Relaxed structures from a DFT study of a free-standing (001) film of 8 cation layers cut from monoclinic (P21/c) Hf0.5Zr0.5O2; Hf and Zr in alternate planes, in-plane lattice relaxed, with areas as cut, bare

They can include metastable forms, forms that only their symmetry keeps from distorting, and reference structures, such as a clean host or a free molecule. Many lattices were held, and may come from another functional. Learned potentials proposed many of the starting structures, and made any amorphous part.

A film (8 Hf, 32 O and 8 Zr atoms), relaxed in r2SCAN+rVV10 with the lattice free:
48
Lattice="5.1019 -0.1091 0 -0.1112 5.116 0 0 0 34.7" pbc="T T F"
O 3.994 1.311 7.02
O 1.226 4.009 7.25
Hf 2.77 0.121 7.997
Zr 0.039 2.685 8.139
O 1.492 1.415 8.756
O 3.576 3.722 9.06
O 3.898 1.135 9.637
O 0.871 3.586 10.01
Hf 2.453 2.336 10.514
Zr 4.701 4.821 10.863
O 1.232 1.048 11.414
O 3.121 3.797 11.832
O 3.621 1.262 12.214
O 0.432 4.108 12.695
Hf 2.122 0.193 13.182
Zr 4.32 2.681 13.58
O 0.824 1.53 14.019
O 2.734 3.803 14.514
O 3.187 1.197 14.86
O 0.017 3.552 15.413
Hf 1.649 2.325 15.808
Zr 3.833 4.831 16.215
O 0.435 1.008 16.689
O 2.272 3.776 17.199
O 2.811 1.248 17.487
O 4.673 4.029 18.04
Hf 1.284 0.19 18.485
Zr 3.464 2.688 18.891
O -0.011 1.547 19.308
O 1.888 3.812 19.83
O 2.345 1.204 20.171
O 4.274 3.445 20.716
Hf 0.794 2.328 21.115
Zr 2.99 4.826 21.522
O 4.688 0.911 22.016
O 1.454 3.76 22.479
O 1.965 1.226 22.849
O 3.861 4 23.325
Hf 0.42 0.196 23.831
Zr 2.643 2.681 24.189
O 4.247 1.423 24.68
O 1.15 3.856 25.062
O 1.504 1.257 25.626
O 3.581 3.564 25.982
Hf -0.043 2.415 26.512
Zr 2.319 4.872 26.759
O 3.905 0.988 27.445
O 1.094 3.627 27.68
